Relaxed structures: R-3m Sb2Te3(0001) on P212121 KAs(010)

9 cells of Sb2Te3(0001) on 2 of KAs(010), with [11-20] along [100]; the film is strained by +3.8% and −0.3% in the plane and −2.1% along its normal. The learned potential PET-MAD placed the film on the substrate, for up to three pairs of terminations. DFT then relaxed up to 6 Å on each side of the interface, with the rest of the substrate held and the rest of the film rigid, and the same atoms of each slab alone.

The interface (56 As, 56 K, 54 Sb and 81 Te atoms), relaxed in r2SCAN+rVV10:
247
Lattice="-12.8026 0 0 -6.4013 -11.5512 0 0 0 67.2" pbc="T T F"
K -9.986 -5.193 6.635
K -3.585 -5.193 6.635
As -13.239 -5.484 7.704
As -6.838 -5.484 7.704
K -14.675 -8.357 8.427
K -8.274 -8.357 8.427
As -11.602 -7.152 8.608
As -5.201 -7.152 8.608
As -14.823 -4.501 9.408
As -8.422 -4.501 9.408
K -11.711 -3.451 9.711
K -5.31 -3.451 9.711
K -8.925 -0.992 9.9
K -2.524 -0.992 9.9
As -10.032 -6.197 10.255
As -3.631 -6.197 10.255
As -12.19 -0.41 10.952
As -5.789 -0.41 10.952
K -13.347 -6.75 11.392
K -6.945 -6.75 11.392
K -17.098 -9.144 11.497
K -10.696 -9.144 11.497
As -13.893 -10.278 11.741
As -7.492 -10.278 11.741
As -10.698 -1.316 12.71
As -4.297 -1.316 12.71
K -13.889 -2.477 12.884
K -7.488 -2.477 12.884
K -10.222 -4.815 13.18
K -3.821 -4.815 13.18
As -15.409 -11.174 13.479
As -9.008 -11.174 13.479
As -13.396 -5.398 14.318
As -6.995 -5.398 14.318
K -18.584 -10.59 14.618
K -12.183 -10.59 14.618
K -14.917 -8.253 14.914
K -8.515 -8.253 14.914
As -11.711 -7.09 15.073
As -5.31 -7.09 15.073
As -14.912 -4.461 16.041
As -8.511 -4.461 16.041
K -11.716 -3.298 16.2
K -5.315 -3.298 16.2
K -8.982 -0.961 16.496
K -2.58 -0.961 16.496
As -10.196 -6.153 16.796
As -3.795 -6.153 16.796
As -12.209 -0.377 17.635
As -5.807 -0.377 17.635
K -13.423 -6.736 17.935
K -7.021 -6.736 17.935
K -17.09 -9.074 18.23
K -10.688 -9.074 18.23
As -13.894 -10.237 18.39
As -7.493 -10.237 18.39
As -10.693 -1.314 19.358
As -4.292 -1.314 19.358
K -13.889 -2.477 19.517
K -7.488 -2.477 19.517
K -10.222 -4.815 19.813
K -3.821 -4.815 19.813
As -15.409 -11.174 20.113
As -9.008 -11.174 20.113
As -13.396 -5.398 20.951
As -6.995 -5.398 20.951
K -18.584 -10.59 21.251
K -12.183 -10.59 21.251
K -14.917 -8.253 21.547
K -8.515 -8.253 21.547
As -11.711 -7.09 21.706
As -5.31 -7.09 21.706
As -14.912 -4.461 22.674
As -8.511 -4.461 22.674
K -11.716 -3.298 22.834
K -5.315 -3.298 22.834
K -8.982 -0.961 23.13
K -2.58 -0.961 23.13
As -10.196 -6.153 23.43
As -3.795 -6.153 23.43
As -12.209 -0.377 24.268
As -5.807 -0.377 24.268
K -13.423 -6.736 24.568
K -7.021 -6.736 24.568
K -17.159 -9.084 24.856
K -10.721 -9.078 24.873
As -13.892 -10.241 25.042
As -7.495 -10.258 25.083
As -10.689 -1.264 25.992
As -4.295 -1.284 26.002
K -7.464 -2.366 26.345
K -10.24 -4.654 26.361
K -3.813 -4.669 26.38
K -13.832 -2.366 26.364
As -9.016 -11.178 26.805
As -15.415 -11.149 26.775
As -13.236 -5.309 27.49
As -6.847 -5.286 27.523
K -14.898 -8.114 27.618
K -8.459 -8.177 27.784
As -11.661 -7.197 27.944
As -5.29 -7.198 27.948
K -12.117 -10.649 28.023
K -18.461 -10.661 28.127
As -14.876 -4.733 29.203
As -8.552 -4.64 29.15
As -10.18 -6.403 29.783
As -3.755 -6.422 29.751
K -5.091 -3.294 30.02
K -11.771 -3.557 30.216
K -13.347 -7.287 30.762
K -6.83 -6.724 30.827
Te -15.558 -8.985 33.05
Te -9.142 -5.079 33.049
Te -6.985 -1.283 33.005
Te -2.751 -1.29 33.048
Te -7.016 -9.084 33.138
Te -11.255 -8.996 33.056
Te -4.872 -5.047 33.122
Te -11.275 -1.265 33.066
Te -13.403 -4.983 33.165
Sb -15.511 -11.539 34.708
Sb -9.139 -7.685 34.746
Sb -7.018 -3.843 34.736
Sb -4.874 -0.011 34.693
Sb -13.397 -7.729 34.776
Sb -4.871 -7.732 34.774
Sb -11.234 -3.83 34.801
Sb -2.753 -3.775 34.825
Sb -0.611 -0.047 34.786
Te -17.662 -10.21 36.62
Te -13.406 -10.195 36.632
Te -9.142 -10.197 36.644
Te -15.542 -6.358 36.648
Te -11.269 -6.357 36.644
Te -7.006 -6.352 36.637
Te -13.398 -2.51 36.679
Te -9.133 -2.452 36.699
Te -4.882 -2.469 36.68
Sb -15.534 -8.847 38.632
Sb -11.266 -8.847 38.632
Sb -6.998 -8.847 38.632
Sb -13.4 -4.996 38.632
Sb -9.132 -4.996 38.632
Sb -4.865 -4.996 38.632
Sb -11.266 -1.146 38.632
Sb -6.998 -1.146 38.632
Sb -2.731 -1.146 38.632
Te -15.535 -11.403 40.301
Te -11.267 -11.403 40.301
Te -7 -11.403 40.301
Te -13.401 -7.553 40.301
Te -9.134 -7.553 40.301
Te -4.866 -7.553 40.301
Te -11.267 -3.702 40.301
Te -7 -3.702 40.301
Te -2.732 -3.702 40.301
Te -17.667 -10.194 43.254
Te -13.4 -10.194 43.254
Te -9.132 -10.194 43.254
Te -15.534 -6.343 43.254
Te -11.266 -6.343 43.254
Te -6.998 -6.343 43.254
Te -13.4 -2.493 43.254
Te -9.132 -2.493 43.254
Te -4.865 -2.493 43.254
Sb -15.533 -8.9 44.919
Sb -11.266 -8.9 44.919
Sb -6.998 -8.9 44.919
Sb -13.399 -5.05 44.919
Sb -9.132 -5.05 44.919
Sb -4.864 -5.05 44.919
Sb -11.266 -1.199 44.919
Sb -6.998 -1.199 44.919
Sb -2.731 -1.199 44.919
Te -15.536 -11.438 46.857
Te -11.268 -11.438 46.857
Te -7 -11.438 46.857
Te -13.402 -7.587 46.857
Te -9.134 -7.587 46.857
Te -4.867 -7.587 46.857
Te -11.268 -3.737 46.857
Te -7 -3.737 46.857
Te -2.733 -3.737 46.857
Sb -17.667 -10.13 48.797
Sb -13.4 -10.13 48.797
Sb -9.132 -10.13 48.797
Sb -15.534 -6.28 48.797
Sb -11.266 -6.28 48.797
Sb -6.998 -6.28 48.797
Sb -13.4 -2.429 48.797
Sb -9.132 -2.429 48.797
Sb -4.865 -2.429 48.797
Te -15.535 -8.836 50.467
Te -11.267 -8.836 50.467
Te -7 -8.836 50.467
Te -13.401 -4.986 50.467
Te -9.134 -4.986 50.467
Te -4.866 -4.986 50.467
Te -11.267 -1.135 50.467
Te -7 -1.135 50.467
Te -2.732 -1.135 50.467
Te -15.534 -11.477 53.419
Te -11.266 -11.477 53.419
Te -6.998 -11.477 53.419
Te -13.4 -7.627 53.419
Te -9.132 -7.627 53.419
Te -4.865 -7.627 53.419
Te -11.266 -3.776 53.419
Te -6.998 -3.776 53.419
Te -2.731 -3.776 53.419
Sb -17.667 -10.184 55.084
Sb -13.4 -10.184 55.084
Sb -9.132 -10.184 55.084
Sb -15.533 -6.333 55.084
Sb -11.266 -6.333 55.084
Sb -6.998 -6.333 55.084
Sb -13.399 -2.483 55.084
Sb -9.132 -2.483 55.084
Sb -4.864 -2.483 55.084
Te -15.532 -8.837 57.018
Te -11.264 -8.837 57.018
Te -6.997 -8.837 57.018
Te -13.398 -4.987 57.018
Te -9.13 -4.987 57.018
Te -4.863 -4.987 57.018
Te -11.264 -1.136 57.018
Te -6.996 -1.136 57.018
Te -2.729 -1.136 57.018
Sb -15.529 -11.355 58.964
Sb -11.261 -11.355 58.964
Sb -6.994 -11.355 58.964
Sb -13.395 -7.504 58.964
Sb -9.128 -7.504 58.964
Sb -4.86 -7.504 58.964
Sb -11.261 -3.654 58.964
Sb -6.994 -3.654 58.964
Sb -2.726 -3.654 58.964
Te -17.664 -10.046 60.627
Te -13.396 -10.046 60.627
Te -9.129 -10.046 60.627
Te -15.53 -6.195 60.627
Te -11.263 -6.195 60.627
Te -6.995 -6.195 60.627
Te -13.396 -2.345 60.627
Te -9.129 -2.345 60.627
Te -4.861 -2.345 60.627

The strained slab of R-3m Sb2Te3(0001) alone (54 Sb and 81 Te atoms), relaxed in r2SCAN+rVV10:
135
Lattice="-12.8026 0 0 -6.4013 -11.5512 0 0 0 40.96" pbc="T T F"
Te -15.542 -8.982 6.714
Te -11.276 -8.979 6.717
Te -7.01 -8.98 6.715
Te -13.413 -5.128 6.717
Te -9.143 -5.13 6.712
Te -4.872 -5.128 6.713
Te -11.273 -1.278 6.717
Te -7.005 -1.28 6.716
Te -2.74 -1.28 6.72
Sb -15.54 -11.521 8.374
Sb -11.275 -11.518 8.374
Sb -7.007 -11.517 8.376
Sb -13.412 -7.666 8.372
Sb -9.143 -7.665 8.376
Sb -4.874 -7.666 8.371
Sb -11.277 -3.817 8.373
Sb -7.008 -3.818 8.372
Sb -2.742 -3.816 8.375
Te -17.675 -10.184 10.321
Te -13.411 -10.185 10.319
Te -9.143 -10.184 10.321
Te -15.546 -6.336 10.318
Te -11.277 -6.335 10.321
Te -7.009 -6.336 10.319
Te -13.411 -2.487 10.32
Te -9.143 -2.486 10.322
Te -4.878 -2.485 10.319
Sb -15.545 -8.836 12.253
Sb -11.278 -8.836 12.253
Sb -7.01 -8.836 12.253
Sb -13.411 -4.985 12.253
Sb -9.144 -4.985 12.253
Sb -4.876 -4.985 12.253
Sb -11.278 -1.135 12.253
Sb -7.01 -1.135 12.253
Sb -2.743 -1.135 12.253
Te -15.547 -11.392 13.922
Te -11.279 -11.392 13.922
Te -7.011 -11.392 13.922
Te -13.413 -7.542 13.922
Te -9.145 -7.542 13.922
Te -4.878 -7.542 13.922
Te -11.279 -3.692 13.922
Te -7.011 -3.692 13.922
Te -2.744 -3.692 13.922
Te -17.679 -10.183 16.875
Te -13.412 -10.183 16.875
Te -9.144 -10.183 16.875
Te -15.545 -6.332 16.875
Te -11.278 -6.332 16.875
Te -7.01 -6.332 16.875
Te -13.411 -2.482 16.875
Te -9.144 -2.482 16.875
Te -4.877 -2.482 16.875
Sb -15.545 -8.889 18.54
Sb -11.277 -8.889 18.54
Sb -7.01 -8.889 18.54
Sb -13.411 -5.039 18.54
Sb -9.144 -5.039 18.54
Sb -4.876 -5.039 18.54
Sb -11.277 -1.188 18.54
Sb -7.01 -1.188 18.54
Sb -2.742 -1.188 18.54
Te -15.547 -11.427 20.478
Te -11.28 -11.427 20.478
Te -7.012 -11.427 20.478
Te -13.414 -7.577 20.478
Te -9.146 -7.577 20.478
Te -4.878 -7.577 20.478
Te -11.28 -3.726 20.478
Te -7.012 -3.726 20.478
Te -2.745 -3.726 20.478
Sb -17.679 -10.119 22.419
Sb -13.411 -10.119 22.419
Sb -9.144 -10.119 22.419
Sb -15.545 -6.269 22.419
Sb -11.278 -6.269 22.419
Sb -7.01 -6.269 22.419
Sb -13.411 -2.418 22.419
Sb -9.144 -2.418 22.419
Sb -4.876 -2.418 22.419
Te -15.547 -8.825 24.088
Te -11.279 -8.825 24.088
Te -7.011 -8.825 24.088
Te -13.413 -4.975 24.088
Te -9.145 -4.975 24.088
Te -4.878 -4.975 24.088
Te -11.279 -1.124 24.088
Te -7.011 -1.124 24.088
Te -2.744 -1.124 24.088
Te -15.545 -11.466 27.04
Te -11.278 -11.466 27.04
Te -7.01 -11.466 27.04
Te -13.411 -7.616 27.04
Te -9.144 -7.616 27.04
Te -4.877 -7.616 27.04
Te -11.278 -3.765 27.04
Te -7.01 -3.765 27.04
Te -2.743 -3.765 27.04
Sb -17.679 -10.173 28.705
Sb -13.411 -10.173 28.705
Sb -9.144 -10.173 28.705
Sb -15.545 -6.322 28.705
Sb -11.277 -6.322 28.705
Sb -7.01 -6.322 28.705
Sb -13.411 -2.472 28.705
Sb -9.144 -2.472 28.705
Sb -4.876 -2.472 28.705
Te -15.543 -8.826 30.639
Te -11.276 -8.826 30.639
Te -7.008 -8.826 30.639
Te -13.409 -4.976 30.639
Te -9.142 -4.976 30.639
Te -4.874 -4.976 30.639
Te -11.276 -1.125 30.639
Te -7.008 -1.125 30.639
Te -2.741 -1.125 30.639
Sb -15.541 -11.344 32.585
Sb -11.273 -11.344 32.585
Sb -7.006 -11.344 32.585
Sb -13.407 -7.494 32.585
Sb -9.139 -7.494 32.585
Sb -4.872 -7.494 32.585
Sb -11.273 -3.643 32.585
Sb -7.005 -3.643 32.585
Sb -2.738 -3.643 32.585
Te -17.676 -10.035 34.248
Te -13.408 -10.035 34.248
Te -9.141 -10.035 34.248
Te -15.542 -6.184 34.248
Te -11.274 -6.184 34.248
Te -7.007 -6.184 34.248
Te -13.408 -2.334 34.248
Te -9.141 -2.334 34.248
Te -4.873 -2.334 34.248
